Relaxed crystal structures

Lu3CuO6 (Ibca), relaxed in r2SCAN+U:
{"group": "Ibca", "cell": {"a": 10.613, "b": 10.764, "c": 8.931}, "sites": [["Cu", "8b", 0.25, 0.25, 0.25], ["Lu", "8c", 0.9849, 0, 0.25], ["Lu", "8d", 0.25, 0.9545, 0], ["Lu", "8e", 0, 0.25, 0.9814], ["O", "16f", 0.3751, 0.1621, 0.3501], ["O", "16f", 0.3671, 0.3623, 0.1754], ["O", "16f", 0.1037, 0.4184, 0.4528]]}

Lu3GaO6 (Ia-3), relaxed in r2SCAN+U:
{"group": "Ia-3", "cell": {"a": 10.099}, "sites": [["Lu", "24d", 0.2871, 0, 0.25], ["Ga", "8a", 0, 0, 0], ["O", "48e", 0.0883, 0.1344, 0.6264]]}

Lu2Cu2O7 (Fd-3m), relaxed in r2SCAN+U:
{"group": "Fd-3m", "origin": 2, "cell": {"a": 9.831}, "sites": [["Lu", "16d", 0.5, 0.5, 0.5], ["Cu", "16c", 0, 0, 0], ["O", "48f", 0.3362, 0.125, 0.125], ["O", "8b", 0.375, 0.375, 0.375]]}

LuCuO3 (P63cm), relaxed in r2SCAN+U:
{"group": "P6_3cm", "cell": {"a": 6.08, "c": 10.955}, "sites": [["Lu", "2a", 0, 0, 0.275], ["Lu", "4b", "1/3", "2/3", 0.2321], ["Cu", "6c", 0.333, 0, 0.0003], ["O", "6c", 0.3093, 0, 0.1653], ["O", "6c", 0.6436, 0, 0.335], ["O", "2a", 0, 0, 0.4792], ["O", "4b", "1/3", "2/3", 0.0184]]}

LuCuO3 (Cmc21), relaxed in r2SCAN+U:
{"group": "Cmc2_1", "cell": {"a": 10.642, "b": 6.076, "c": 10.972}, "sites": [["Lu", "4a", 0, -0.0045, 0.275], ["Lu", "8b", 0.333, -0.0087, 0.233], ["Cu", "4a", 0, 0.35, 0.0047], ["Cu", "8b", 0.1667, 0.8501, -0.0007], ["O", "4a", 0, 0.3063, 0.169], ["O", "8b", 0.1529, 0.838, 0.165], ["O", "4a", 0, 0.64, 0.3381], ["O", "8b", 0.3193, 0.6681, 0.3341], ["O", "4a", 0, 0.9419, 0.9765], ["O", "8b", 0.3327, 0.9459, 0.0211]]}

LuCuO3 (Cmc21), relaxed in r2SCAN+U:
{"group": "Cmc2_1", "cell": {"a": 10.478, "b": 6.113, "c": 10.956}, "sites": [["Lu", "4a", 0, 0.0006, 0.275], ["Lu", "8b", 0.3334, 0.0017, 0.2322], ["Cu", "4a", 0, 0.3308, -0.0004], ["Cu", "8b", 0.1663, 0.8308, 0.0008], ["O", "4a", 0, 0.3093, 0.1649], ["O", "8b", 0.1549, 0.8459, 0.1656], ["O", "4a", 0, 0.6445, 0.3346], ["O", "8b", 0.3223, 0.6804, 0.3353], ["O", "4a", 0, 1.011, 0.9791], ["O", "8b", 0.3335, 0.0107, 0.0185]]}

LuCuO3 (P6122), relaxed in r2SCAN+U:
{"group": "P6_122", "cell": {"a": 3.577, "c": 32.127}, "sites": [["Lu", "6a", 0.0039, 0, 0], ["Cu", "6b", 0.6479, 0.2958, 0.25], ["O", "6b", 0.0483, 0.0966, 0.25], ["O", "12c", 0.3328, 0.6664, 0.0273]]}

LuCuO3 (P212121), relaxed in r2SCAN+U:
{"group": "P2_12_12_1", "cell": {"a": 3.544, "b": 6.123, "c": 32.805}, "sites": [["Lu", "4a", 0.2537, -0.0004, 0.9929], ["Lu", "4a", 0.2592, 0.0027, 0.1608], ["Lu", "4a", 0.7468, 0.5029, 0.1738], ["Cu", "4a", 0.2205, 0.3247, 0.0846], ["Cu", "4a", 0.7232, 0.8265, 0.0826], ["Cu", "4a", 0.7525, 0.1496, 0.2498], ["O", "4a", 0.3388, 0.0316, 0.0919], ["O", "4a", 0.8383, 0.532, 0.0757], ["O", "4a", 0.2526, 0.0461, 0.2542], ["O", "4a", 0.2382, 0.3552, 0.1401], ["O", "4a", 0.2555, 0.307, 0.0295], ["O", "4a", 0.7605, 0.8099, 0.1377], ["O", "4a", 0.739, 0.8564, 0.0268], ["O", "4a", 0.7531, 0.1853, 0.3044], ["O", "4a", 0.7531, 0.1507, 0.194]]}

LuCuO3 (Pna21), relaxed in r2SCAN+U:
{"group": "Pna2_1", "cell": {"a": 21.826, "b": 3.552, "c": 6.117}, "sites": [["Lu", "4a", 0.1341, 0.2591, 0.0027], ["Lu", "4a", 0.1144, 0.7469, 0.503], ["Cu", "4a", 0.2486, 0.2226, 0.3258], ["Cu", "4a", 0.0004, 0.7524, 0.1495], ["O", "4a", 0.2377, 0.3397, 0.0319], ["O", "4a", 0.9938, 0.2525, 0.0466], ["O", "4a", 0.1651, 0.2381, 0.3556], ["O", "4a", 0.1686, 0.7603, 0.8099], ["O", "4a", 0.9182, 0.753, 0.1849], ["O", "4a", 0.0842, 0.7529, 0.1506]]}

LuCuO3 (P21212), relaxed in r2SCAN+U:
{"group": "P2_12_12", "cell": {"a": 32.708, "b": 3.546, "c": 6.13}, "sites": [["Lu", "4c", 0.743, 0.0044, 0.7495], ["Lu", "4c", 0.911, 0.0084, 0.7528], ["Lu", "4c", 0.9246, 0.4975, 0.2508], ["Cu", "4c", 0.8348, 0.9713, 0.0752], ["Cu", "4c", 0.8328, 0.473, 0.5757], ["Cu", "2b", 0, 0.5, 0.876], ["Cu", "2a", 0, 0, 0.4316], ["O", "4c", 0.8421, 0.0914, 0.7824], ["O", "4c", 0.8257, 0.5883, 0.2816], ["O", "2a", 0, 0, 0.785], ["O", "2b", 0, 0.5, 0.2983], ["O", "4c", 0.8905, 0.9882, 0.1061], ["O", "4c", 0.7796, 0.0062, 0.0572], ["O", "4c", 0.888, 0.5099, 0.5579], ["O", "4c", 0.7769, 0.49, 0.6062], ["O", "4c", 0.9441, 0.5021, 0.9012], ["O", "4c", 0.9454, 0.9978, 0.4345]]}

Lu5Cu3O12 (P1), relaxed in r2SCAN+U:
{"group": "P1", "cell": {"a": 6.162, "b": 6.161, "c": 22.626, "alpha": 90.2, "beta": 90.2, "gamma": 119.98}, "sites": [["Lu", "1a", 0, 0, 0.134], ["Lu", "1a", 0.3334, 0.6665, 0.1146], ["Lu", "1a", 0.6671, 0.3372, 0.1146], ["Lu", "1a", -0.0043, -0.0077, 0.3741], ["Lu", "1a", 0.3252, 0.6594, 0.3557], ["Lu", "1a", 0.6621, 0.3253, 0.3556], ["Lu", "1a", 0.0025, -0.0121, 0.6164], ["Lu", "1a", 0.3369, 0.6532, 0.5952], ["Lu", "1a", 0.6671, 0.3186, 0.5952], ["Lu", "1a", 0.0058, -0.0031, 0.8924], ["Lu", "1a", 0.3414, 0.6641, 0.8749], ["Lu", "1a", 0.6739, 0.3286, 0.8749], ["Lu", "1a", 0.6719, -0.0071, 0.7427], ["Lu", "1a", 0.0057, 0.6595, 0.7428], ["Lu", "1a", 0.3395, 0.3266, 0.7429], ["Cu", "1a", 0.3581, -0.0003, 0.0044], ["Cu", "1a", 0.0243, 0.3331, 0.0017], ["Cu", "1a", 0.6904, 0.6661, 0.0017], ["Cu", "1a", 0.6847, 0.0174, 0.2425], ["Cu", "1a", 0.0173, 0.6828, 0.2425], ["Cu", "1a", 0.3517, 0.3512, 0.2451], ["Cu", "1a", 0.3306, 0.0112, 0.4833], ["Cu", "1a", -0.0008, 0.3393, 0.486], ["Cu", "1a", 0.668, 0.6804, 0.4833], ["O", "1a", 0.9468, -0.0008, 0.9904], ["O", "1a", 0.2858, 0.6652, 0.0119], ["O", "1a", 0.6201, 0.3344, 0.0119], ["O", "1a", 0.3158, 0.0018, 0.0837], ["O", "1a", 0.0002, 0.3089, 0.0819], ["O", "1a", 0.6922, 0.6944, 0.082], ["O", "1a", 0.3646, -0.0024, 0.9237], ["O", "1a", 0.0141, 0.3593, 0.9219], ["O", "1a", 0.6523, 0.6358, 0.9219], ["O", "1a", 0.9419, 0.9409, 0.2319], ["O", "1a", 0.2788, 0.6127, 0.2528], ["O", "1a", 0.6137, 0.2785, 0.2528], ["O", "1a", 0.6848, -0.0079, 0.3227], ["O", "1a", -0.008, 0.6832, 0.3228], ["O", "1a", 0.3092, 0.3088, 0.3245], ["O", "1a", 0.6504, 0.0089, 0.1626], ["O", "1a", 0.0079, 0.6474, 0.1626], ["O", "1a", 0.357, 0.357, 0.1643], ["O", "1a", -0.001, 0.9376, 0.4719], ["O", "1a", 0.334, 0.6033, 0.4937], ["O", "1a", 0.6647, 0.2684, 0.4937], ["O", "1a", 0.3039, -0.0146, 0.5635], ["O", "1a", 0.0013, 0.2965, 0.5655], ["O", "1a", 0.6986, 0.6828, 0.5636], ["O", "1a", 0.3564, 0, 0.4034], ["O", "1a", -0.0034, 0.3487, 0.4052], ["O", "1a", 0.6384, 0.6428, 0.4035], ["O", "1a", 0.0051, -0.0071, 0.7241], ["O", "1a", 0.3394, 0.66, 0.7574], ["O", "1a", 0.673, 0.3267, 0.7574], ["O", "1a", 0.6975, -0.0047, 0.839], ["O", "1a", 0.0087, 0.6863, 0.8388], ["O", "1a", 0.3181, 0.3047, 0.8388], ["O", "1a", 0.6412, -0.0103, 0.6477], ["O", "1a", 0.0035, 0.631, 0.6478], ["O", "1a", 0.3654, 0.3517, 0.6477]]}

LuCu3O4 (Pm-3n), relaxed in r2SCAN+U:
{"group": "Pm-3n", "cell": {"a": 5.572}, "sites": [["Lu", "2a", 0, 0, 0], ["Cu", "6c", 0.25, 0, 0.5], ["O", "8e", 0.25, 0.25, 0.25]]}

LuCuO3 (P21/c), relaxed in r2SCAN+U:
{"group": "P2_1/c", "cell": {"a": 3.543, "b": 6.123, "c": 32.806, "beta": 89.94}, "sites": [["Lu", "4e", 0.2376, 0.7494, 0.993], ["Lu", "4e", 0.2598, 0.7526, 0.1608], ["Lu", "4e", 0.7476, 0.2528, 0.1738], ["Cu", "4e", 0.2243, 0.0749, 0.0846], ["Cu", "4e", 0.7234, 0.5763, 0.0825], ["Cu", "4e", 0.7525, 0.8994, 0.2498], ["O", "4e", 0.3396, 0.7814, 0.0919], ["O", "4e", 0.843, 0.2825, 0.0755], ["O", "4e", 0.2525, 0.7958, 0.2542], ["O", "4e", 0.2397, 0.1052, 0.1401], ["O", "4e", 0.2625, 0.0571, 0.0295], ["O", "4e", 0.7612, 0.5596, 0.1377], ["O", "4e", 0.7364, 0.6065, 0.0268], ["O", "4e", 0.7526, 0.9353, 0.3044], ["O", "4e", 0.7535, 0.9006, 0.194]]}

Lu5Cu3O12 (Pc), relaxed in r2SCAN+U:
{"group": "Pn", "cell": {"a": 3.537, "b": 22.812, "c": 6.146, "beta": 89.02}, "sites": [["Lu", "2a", -0.0665, 0.0035, 0.3367], ["Lu", "2a", -0.0641, 0.1273, -0.0206], ["Lu", "2a", 0.4311, 0.149, 0.486], ["Lu", "2a", 0.5, 0.3698, 0.8333], ["Lu", "2a", 0.0068, 0.3903, 0.3335], ["Cu", "2a", -0.0338, 0.2592, 0.6595], ["Cu", "2a", 0.4666, 0.2588, 0.1575], ["Cu", "2a", 0.9719, 0.4982, 0.0075], ["O", "2a", -0.0706, 0.0151, 0.0004], ["O", "2a", -0.0612, 0.098, 0.3373], ["O", "2a", 0.4381, 0.0917, 0.7938], ["O", "2a", 0.3636, 0.2458, 0.4504], ["O", "2a", 0.5657, 0.2723, 0.8649], ["O", "2a", 0.0034, 0.3383, 0.6392], ["O", "2a", 0.9286, 0.1801, 0.6812], ["O", "2a", 0.4931, 0.3393, 0.1906], ["O", "2a", 0.4431, 0.1782, 0.1244], ["O", "2a", 0.0904, 0.4889, 0.3013], ["O", "2a", -0.0141, 0.418, 0.9798], ["O", "2a", 0.5047, 0.4226, 0.5243]]}

Lu5Cu3O12 (I213), relaxed in r2SCAN+U:
{"group": "I2_13", "cell": {"a": 10.026}, "sites": [["Lu", "8a", 0.2301, 0.2301, 0.2301], ["Lu", "12b", 0.4595, 0, 0.25], ["Cu", "12b", 0.9651, 0, 0.25], ["O", "24c", 0.1556, 0.3906, 0.3678], ["O", "24c", 0.3318, 0.0938, 0.1001]]}
